Relaxed structures: P4/mmm MnPt(001) on I-4 ZnGa2Se4(100)

4 cells of MnPt(001) on 1 of ZnGa2Se4(100), with [010] along [010]; the film is strained by −2.1% and −3.8% in the plane and +3.2% along its normal. The learned potential PET-MAD placed the film on the substrate, for up to three pairs of terminations. DFT then relaxed up to 6 Å on each side of the interface, with the rest of the substrate held and the rest of the film rigid, and the same atoms of each slab alone.

The interface (14 Ga, 32 Mn, 32 Pt, 28 Se and 7 Zn atoms), relaxed in r2SCAN+rVV10:
113
Lattice="5.5327 0 0 0 10.8763 0 0 0 48" pbc="T T F"
Se 1.448 1.269 6.95
Se 4.108 4.161 7.052
Ga 2.735 2.649 8.299
Zn 0.331 0.429 8.788
Ga 5.198 5.013 8.879
Se 4.11 6.917 9.818
Se 1.465 9.426 9.864
Se 4.124 1.496 10.019
Se 1.405 3.945 10.008
Zn 2.758 5.484 11.331
Ga 0.014 8.172 11.332
Ga 2.786 10.86 11.314
Se 1.337 1.426 12.63
Se 4.229 4.01 12.657
Se 1.437 6.887 12.803
Se 4.061 9.427 12.768
Zn 0 0 14.098
Ga 2.766 2.719 14.098
Ga 0 5.438 14.098
Se 4.096 6.887 15.392
Se 1.472 9.427 15.427
Se 1.295 3.989 15.535
Se 4.204 1.449 15.569
Ga 2.766 0 16.864
Zn 2.766 5.438 16.864
Ga 0 8.157 16.864
Se 1.329 1.449 18.159
Se 4.238 3.989 18.193
Se 1.437 6.887 18.335
Se 4.061 9.427 18.301
Zn 0 0 19.63
Ga 2.766 2.719 19.63
Ga 0 5.438 19.63
Se 4.07 6.876 20.901
Se 1.466 9.36 20.855
Se 4.198 1.438 21.104
Se 1.293 3.984 21.087
Ga 5.527 8.154 22.329
Ga 2.715 10.814 22.293
Zn 2.76 5.443 22.421
Se 1.337 1.191 23.744
Se 4.215 9.576 23.743
Se 4.391 4.337 23.89
Se 1.215 6.793 23.884
Ga 2.994 2.581 24.556
Zn 2.914 8.027 25.165
Ga 4.61 6.201 25.844
Se 4.334 1.032 26.225
Se 1.606 3.795 26.275
Mn 3.102 7.705 27.794
Mn 0.323 7.752 27.823
Mn 3.008 10.45 27.846
Mn 3 2.339 27.941
Mn 0.232 2.355 27.895
Mn 3.021 5.041 27.93
Mn 0.189 5.087 27.946
Mn 0.259 10.485 27.882
Pt 1.629 0.966 29.703
Pt 4.395 3.68 29.747
Pt 1.639 6.416 29.724
Pt 1.657 9.119 29.661
Pt 4.417 9.118 29.672
Pt 4.402 0.957 29.801
Pt 1.624 3.693 29.813
Pt 4.392 6.416 29.757
Mn 0.249 2.314 31.64
Mn 3.009 2.316 31.642
Mn 0.244 5.059 31.639
Mn 3.018 5.057 31.64
Mn 0.257 7.776 31.617
Mn 3.014 7.783 31.624
Mn 0.263 10.461 31.619
Mn 3.011 10.467 31.617
Pt 1.631 0.963 33.494
Pt 4.398 0.963 33.494
Pt 1.631 3.682 33.494
Pt 4.398 3.682 33.494
Pt 1.631 6.401 33.494
Pt 4.398 6.401 33.494
Pt 1.631 9.12 33.494
Pt 4.398 9.12 33.494
Mn 0.248 2.323 35.377
Mn 3.015 2.323 35.377
Mn 0.248 5.042 35.377
Mn 3.015 5.042 35.377
Mn 0.248 7.761 35.377
Mn 3.015 7.761 35.377
Mn 0.248 10.48 35.377
Mn 3.015 10.48 35.377
Pt 1.631 0.963 37.26
Pt 4.398 0.963 37.26
Pt 1.631 3.682 37.26
Pt 4.398 3.682 37.26
Pt 1.631 6.401 37.26
Pt 4.398 6.401 37.26
Pt 1.631 9.12 37.26
Pt 4.398 9.12 37.26
Mn 0.248 2.323 39.144
Mn 3.015 2.323 39.144
Mn 0.248 5.042 39.144
Mn 3.015 5.042 39.144
Mn 0.248 7.761 39.144
Mn 3.015 7.761 39.144
Mn 0.248 10.48 39.144
Mn 3.015 10.48 39.144
Pt 1.631 0.963 41.027
Pt 4.398 0.963 41.027
Pt 1.631 3.682 41.027
Pt 4.398 3.682 41.027
Pt 1.631 6.401 41.027
Pt 4.398 6.401 41.027
Pt 1.631 9.12 41.027
Pt 4.398 9.12 41.027

The strained slab of P4/mmm MnPt(001) alone (32 Mn and 32 Pt atoms), relaxed in r2SCAN+rVV10:
64
Lattice="5.5327 0 0 0 10.8763 0 0 0 26.88" pbc="T T F"
Mn 0.114 2.087 6.88
Mn 2.88 2.087 6.88
Mn 0.114 4.806 6.88
Mn 2.88 4.806 6.88
Mn 0.114 7.525 6.88
Mn 2.88 7.525 6.88
Mn 0.114 10.245 6.88
Mn 2.88 10.245 6.88
Pt 1.497 0.728 8.725
Pt 4.263 0.728 8.725
Pt 1.497 3.447 8.725
Pt 4.263 3.447 8.725
Pt 1.497 6.166 8.725
Pt 4.263 6.166 8.725
Pt 1.497 8.885 8.725
Pt 4.263 8.885 8.725
Mn 0.114 2.087 10.63
Mn 2.88 2.087 10.63
Mn 0.114 4.806 10.63
Mn 2.88 4.806 10.63
Mn 0.114 7.525 10.63
Mn 2.88 7.525 10.63
Mn 0.114 10.245 10.63
Mn 2.88 10.245 10.63
Pt 1.497 0.728 12.498
Pt 4.263 0.728 12.498
Pt 1.497 3.447 12.498
Pt 4.263 3.447 12.498
Pt 1.497 6.166 12.498
Pt 4.263 6.166 12.498
Pt 1.497 8.885 12.498
Pt 4.263 8.885 12.498
Mn 0.114 2.087 14.382
Mn 2.88 2.087 14.382
Mn 0.114 4.806 14.382
Mn 2.88 4.806 14.382
Mn 0.114 7.525 14.382
Mn 2.88 7.525 14.382
Mn 0.114 10.245 14.382
Mn 2.88 10.245 14.382
Pt 1.497 0.728 16.265
Pt 4.263 0.728 16.265
Pt 1.497 3.447 16.265
Pt 4.263 3.447 16.265
Pt 1.497 6.166 16.265
Pt 4.263 6.166 16.265
Pt 1.497 8.885 16.265
Pt 4.263 8.885 16.265
Mn 0.114 2.087 18.148
Mn 2.88 2.087 18.148
Mn 0.114 4.806 18.148
Mn 2.88 4.806 18.148
Mn 0.114 7.525 18.148
Mn 2.88 7.525 18.148
Mn 0.114 10.245 18.148
Mn 2.88 10.245 18.148
Pt 1.497 0.728 20.031
Pt 4.263 0.728 20.031
Pt 1.497 3.447 20.031
Pt 4.263 3.447 20.031
Pt 1.497 6.166 20.031
Pt 4.263 6.166 20.031
Pt 1.497 8.885 20.031
Pt 4.263 8.885 20.031
